Relaxed structures from a DFT study of Al(CH3CH(CH2)CH3)Cl2 adsorbed on Al/Ni-terminated NiAl(110)

They can include metastable forms and reference structures, such as a clean host or a free molecule. Learned potentials proposed many of the starting structures, and made any amorphous part.

A slab (Al33C4Cl2H9Ni32), relaxed in rev-vdW-DF2 with the first 32 atoms held:
80
Lattice="9.9787 0 0 -3.3262 9.408 0 0 0 25" pbc="T T F"
Ni 0 0 6
Al 2.495 0 6
Ni 4.989 0 6
Al 7.484 0 6
Al -0.832 2.352 6
Ni 1.663 2.352 6
Al 4.158 2.352 6
Ni 6.652 2.352 6
Ni -1.663 4.704 6
Al 0.832 4.704 6
Ni 3.326 4.704 6
Al 5.821 4.704 6
Al -2.495 7.056 6
Ni 0 7.056 6
Al 2.495 7.056 6
Ni 4.989 7.056 6
Al 0.832 1.176 8.037
Ni 3.326 1.176 8.037
Al 5.821 1.176 8.037
Ni 8.316 1.176 8.037
Ni 0 3.528 8.037
Al 2.495 3.528 8.037
Ni 4.989 3.528 8.037
Al 7.484 3.528 8.037
Al -0.832 5.88 8.037
Ni 1.663 5.88 8.037
Al 4.158 5.88 8.037
Ni 6.653 5.88 8.037
Ni -1.663 8.232 8.037
Al 0.832 8.232 8.037
Ni 3.326 8.232 8.037
Al 5.821 8.232 8.037
Al 2.499 0.007 10.041
Ni 6.647 2.35 10.03
Al -0.83 2.358 10.04
Ni 1.663 2.356 10.019
Ni 3.328 4.697 10.031
Al 5.81 4.687 10.043
Al 2.497 7.051 10.044
Ni 1.662 9.397 10.018
Al 4.157 2.347 10.059
Ni -1.664 4.735 10.056
Al 0.832 4.705 10.053
Ni -0.004 7.044 10.06
Al -2.488 7.068 10.056
Ni 5.01 7.057 10.056
Al 4.158 9.404 10.053
Ni 6.644 9.4 10.065
Ni -1.641 8.257 11.949
Ni 3.324 1.166 11.976
Ni 8.32 1.187 11.954
Ni 0 3.536 11.96
Ni 4.984 3.498 11.998
Ni 1.663 5.879 11.97
Ni 6.646 5.879 11.969
Ni 3.328 8.219 11.959
Al 5.826 1.15 12.14
Al 0.841 1.2 12.149
Al 7.493 3.53 12.111
Al 4.155 5.876 12.129
Al 2.486 3.524 12.161
Al 0.846 8.238 12.159
Al -0.831 5.879 12.341
Al 5.817 8.242 12.313
H 5.236 3.419 14.202
Al 6.705 6.078 14.326
Cl -1.034 6.018 14.822
Cl 6.103 8.264 14.759
H 7.585 3.142 15.072
C 5.436 3.535 15.306
H 6.606 1.684 15.36
C 6.709 2.751 15.618
C 5.601 5.029 15.589
H 4.614 5.53 15.562
H 4.091 1.867 15.74
H 3.298 3.463 15.741
C 4.222 2.927 16.011
H 5.993 5.184 16.613
H 6.945 2.816 16.693
H 4.338 2.988 17.105

A slab (Al33C4Cl2H9Ni32), relaxed in rev-vdW-DF2 with the first 32 atoms held:
80
Lattice="9.9787 0 0 -3.3262 9.408 0 0 0 25" pbc="T T F"
Ni 0 0 6
Al 2.495 0 6
Ni 4.989 0 6
Al 7.484 0 6
Al -0.832 2.352 6
Ni 1.663 2.352 6
Al 4.158 2.352 6
Ni 6.652 2.352 6
Ni -1.663 4.704 6
Al 0.832 4.704 6
Ni 3.326 4.704 6
Al 5.821 4.704 6
Al -2.495 7.056 6
Ni 0 7.056 6
Al 2.495 7.056 6
Ni 4.989 7.056 6
Al 0.832 1.176 8.037
Ni 3.326 1.176 8.037
Al 5.821 1.176 8.037
Ni 8.316 1.176 8.037
Ni 0 3.528 8.037
Al 2.495 3.528 8.037
Ni 4.989 3.528 8.037
Al 7.484 3.528 8.037
Al -0.832 5.88 8.037
Ni 1.663 5.88 8.037
Al 4.158 5.88 8.037
Ni 6.653 5.88 8.037
Ni -1.663 8.232 8.037
Al 0.832 8.232 8.037
Ni 3.326 8.232 8.037
Al 5.821 8.232 8.037
Ni 6.651 2.342 10.019
Al 4.162 2.359 10.041
Al 0.832 4.711 10.04
Ni 3.325 4.708 10.019
Ni 8.309 4.703 10.03
Ni 4.99 7.049 10.031
Al 7.472 7.04 10.043
Al 4.159 9.404 10.044
Ni 0.02 0.002 10.055
Al 2.5 0.013 10.056
Ni 1.654 2.345 10.066
Al 9.146 2.349 10.053
Al 5.819 4.7 10.06
Ni -0.002 7.088 10.057
Al 2.494 7.058 10.054
Ni 1.658 9.396 10.059
Ni 3.347 1.202 11.949
Ni 8.315 1.164 11.959
Ni 0.004 3.541 11.954
Ni 4.986 3.519 11.976
Ni 1.661 5.889 11.96
Ni 6.644 5.853 11.998
Ni -1.671 8.233 11.968
Ni 3.325 8.232 11.97
Al 7.488 3.503 12.14
Al 2.503 3.553 12.149
Al -0.825 5.883 12.112
Al 5.816 8.231 12.128
Al 5.834 1.183 12.16
Al 4.146 5.877 12.16
Al 0.826 1.188 12.312
Al 0.83 8.232 12.343
H 6.861 5.795 14.194
Al -1.618 8.434 14.325
Cl 1.122 1.218 14.757
Cl 0.62 8.36 14.827
H -0.783 5.482 15.085
C 7.052 5.909 15.3
H 8.191 4.04 15.364
C -1.67 5.105 15.623
C 7.24 7.4 15.583
H 6.26 7.916 15.552
H 5.675 4.264 15.723
H 4.909 5.874 15.714
C 5.821 5.323 15.994
H -2.351 7.549 16.609
H -1.442 5.166 16.701
H 5.927 5.384 17.089

A slab (Al33C4Cl2H9Ni32), relaxed in rev-vdW-DF2 with the first 32 atoms held:
80
Lattice="9.9787 0 0 -3.3262 9.408 0 0 0 25" pbc="T T F"
Ni 0 0 6
Al 2.495 0 6
Ni 4.989 0 6
Al 7.484 0 6
Al -0.832 2.352 6
Ni 1.663 2.352 6
Al 4.158 2.352 6
Ni 6.652 2.352 6
Ni -1.663 4.704 6
Al 0.832 4.704 6
Ni 3.326 4.704 6
Al 5.821 4.704 6
Al -2.495 7.056 6
Ni 0 7.056 6
Al 2.495 7.056 6
Ni 4.989 7.056 6
Al 0.832 1.176 8.037
Ni 3.326 1.176 8.037
Al 5.821 1.176 8.037
Ni 8.316 1.176 8.037
Ni 0 3.528 8.037
Al 2.495 3.528 8.037
Ni 4.989 3.528 8.037
Al 7.484 3.528 8.037
Al -0.832 5.88 8.037
Ni 1.663 5.88 8.037
Al 4.158 5.88 8.037
Ni 6.653 5.88 8.037
Ni -1.663 8.232 8.037
Al 0.832 8.232 8.037
Ni 3.326 8.232 8.037
Al 5.821 8.232 8.037
Al -0.83 2.347 10.044
Al 5.826 4.711 10.041
Ni 8.315 4.693 10.018
Ni -0.005 7.054 10.03
Al 2.496 7.063 10.04
Ni 4.989 7.06 10.019
Al -0.842 9.391 10.043
Ni 6.654 9.401 10.031
Ni 4.989 0.031 10.056
Al 7.485 0.001 10.053
Ni 6.648 2.34 10.06
Ni 1.684 2.353 10.056
Al 4.164 2.364 10.056
Al 0.832 4.7 10.053
Ni 3.318 4.696 10.065
Al 7.483 7.051 10.06
Ni 5.011 3.553 11.949
Ni 3.321 1.176 11.969
Ni 8.316 1.175 11.97
Ni 0.001 3.515 11.959
Ni 1.668 5.891 11.954
Ni 6.65 5.87 11.976
Ni -1.668 8.203 11.998
Ni 3.326 8.24 11.96
Al 0.829 1.172 12.129
Al -0.826 5.854 12.14
Al 4.167 5.904 12.149
Al 0.841 8.234 12.111
Al 7.498 3.534 12.159
Al 5.812 8.228 12.161
Al 5.822 1.175 12.341
Al 2.491 3.538 12.313
H -1.415 8.125 14.204
Al 3.38 1.376 14.326
Cl 5.621 1.318 14.822
Cl 2.777 3.562 14.759
H 0.938 7.852 15.067
C -1.212 8.241 15.308
H -0.038 6.392 15.358
C 2.279 0.327 15.59
H 1.291 0.827 15.564
C 0.063 7.459 15.616
H 7.426 6.572 15.746
H 6.631 8.167 15.751
C -2.422 7.632 16.017
H 2.671 0.483 16.613
H 0.303 7.525 16.69
H -2.302 7.693 17.111

A slab (Al33C4Cl2H9Ni32), relaxed in rev-vdW-DF2 with the first 32 atoms held:
80
Lattice="9.9787 0 0 -3.3262 9.408 0 0 0 25" pbc="T T F"
Ni 0 0 6
Al 2.495 0 6
Ni 4.989 0 6
Al 7.484 0 6
Al -0.832 2.352 6
Ni 1.663 2.352 6
Al 4.158 2.352 6
Ni 6.652 2.352 6
Ni -1.663 4.704 6
Al 0.832 4.704 6
Ni 3.326 4.704 6
Al 5.821 4.704 6
Al -2.495 7.056 6
Ni 0 7.056 6
Al 2.495 7.056 6
Ni 4.989 7.056 6
Al 0.832 1.176 8.037
Ni 3.326 1.176 8.037
Al 5.821 1.176 8.037
Ni 8.316 1.176 8.037
Ni 0 3.528 8.037
Al 2.495 3.528 8.037
Ni 4.989 3.528 8.037
Al 7.484 3.528 8.037
Al -0.832 5.88 8.037
Ni 1.663 5.88 8.037
Al 4.158 5.88 8.037
Ni 6.653 5.88 8.037
Ni -1.663 8.232 8.037
Al 0.832 8.232 8.037
Ni 3.326 8.232 8.037
Al 5.821 8.232 8.037
Ni 1.68 2.341 10.04
Al -0.83 2.353 10.039
Al 4.166 2.362 10.047
Al 0.827 4.702 10.044
Ni 3.326 4.712 10.021
Al 5.823 4.712 10.047
Ni 8.316 4.701 10.013
Al 7.477 7.049 10.045
Al 2.491 7.061 10.049
Ni 4.985 7.058 10.024
Ni 6.646 9.404 10.02
Ni 4.979 0.009 10.09
Al 7.481 0.002 10.055
Ni 6.638 2.341 10.074
Ni 0.004 7.074 10.07
Al -0.838 9.398 10.055
Ni 3.321 1.194 11.984
Ni 8.332 1.193 11.957
Ni -0.003 3.518 11.961
Ni 4.995 3.563 11.959
Ni 1.657 5.873 11.951
Ni 6.641 5.887 11.977
Ni -1.698 8.204 11.957
Ni 3.313 8.234 11.955
Al 0.833 1.168 12.141
Al 2.494 3.531 12.139
Al 7.495 3.551 12.148
Al -0.846 5.857 12.144
Al 4.147 5.894 12.165
Al 5.802 8.238 12.163
Al 5.839 1.187 12.299
Al 0.82 8.216 12.302
Al 3.574 1.036 14.334
H 1.787 3.505 14.443
Cl 5.808 1.481 14.74
Cl 0.47 8.18 14.747
H 4.117 3.984 15.254
C 2.042 3.322 15.518
H 1.448 1.23 15.639
C 2.375 1.834 15.684
H 2.981 5.283 15.699
C 3.229 4.222 15.862
H -0.08 3.126 15.995
H 0.545 4.791 16.132
C 0.789 3.73 16.299
H 2.809 1.652 16.686
H 3.51 4.098 16.92
H 0.945 3.581 17.38

A slab (Al33C4Cl2H9Ni32), relaxed in rev-vdW-DF2 with the first 32 atoms held:
80
Lattice="9.9787 0 0 -3.3262 9.408 0 0 0 25" pbc="T T F"
Ni 0 0 6
Al 2.495 0 6
Ni 4.989 0 6
Al 7.484 0 6
Al -0.832 2.352 6
Ni 1.663 2.352 6
Al 4.158 2.352 6
Ni 6.652 2.352 6
Ni -1.663 4.704 6
Al 0.832 4.704 6
Ni 3.326 4.704 6
Al 5.821 4.704 6
Al -2.495 7.056 6
Ni 0 7.056 6
Al 2.495 7.056 6
Ni 4.989 7.056 6
Al 0.832 1.176 8.037
Ni 3.326 1.176 8.037
Al 5.821 1.176 8.037
Ni 8.316 1.176 8.037
Ni 0 3.528 8.037
Al 2.495 3.528 8.037
Ni 4.989 3.528 8.037
Al 7.484 3.528 8.037
Al -0.832 5.88 8.037
Ni 1.663 5.88 8.037
Al 4.158 5.88 8.037
Ni 6.653 5.88 8.037
Ni -1.663 8.232 8.037
Al 0.832 8.232 8.037
Ni 3.326 8.232 8.037
Al 5.821 8.232 8.037
Ni 0.009 0.005 10.019
Al 2.499 0.001 10.044
Ni 4.996 0.002 10.032
Al 9.142 2.346 10.042
Ni 6.648 2.352 10.019
Al 5.814 4.701 10.04
Al 2.506 7.073 10.043
Ni 4.988 7.062 10.03
Al 7.487 0.003 10.06
Ni 1.672 2.361 10.059
Al 4.156 2.352 10.054
Ni -1.659 4.715 10.066
Al 0.822 4.695 10.056
Ni 3.295 4.696 10.057
Ni 0.005 7.037 10.055
Al -2.492 7.058 10.053
Ni -0.017 3.5 11.949
Ni 3.325 1.178 11.97
Ni 8.322 1.183 11.976
Ni 4.98 3.528 11.96
Ni 1.659 5.888 11.968
Ni 6.641 5.873 11.954
Ni -1.653 8.236 11.96
Ni 3.348 8.249 11.998
Al 7.463 3.512 12.149
Al 4.157 5.873 12.113
Al 0.831 8.237 12.128
Al 5.845 8.237 12.141
Al 0.829 1.162 12.16
Al 5.82 1.188 12.16
Al 2.494 3.53 12.343
Al -0.845 5.881 12.312
H 3.468 8.071 14.198
Al 1.486 5.771 14.325
Cl 2.307 3.687 14.827
Cl -0.775 5.589 14.756
H 4.548 5.982 15.099
C 3.421 7.856 15.304
H 5.565 7.416 15.378
C 4.602 6.946 15.635
C 2.08 7.176 15.584
H 1.263 7.923 15.551
H 7.827 0.301 15.729
H 6.053 0.477 15.712
C 3.553 9.214 15.997
H 2.068 6.76 16.61
H 4.617 6.714 16.713
H 3.526 9.095 17.092
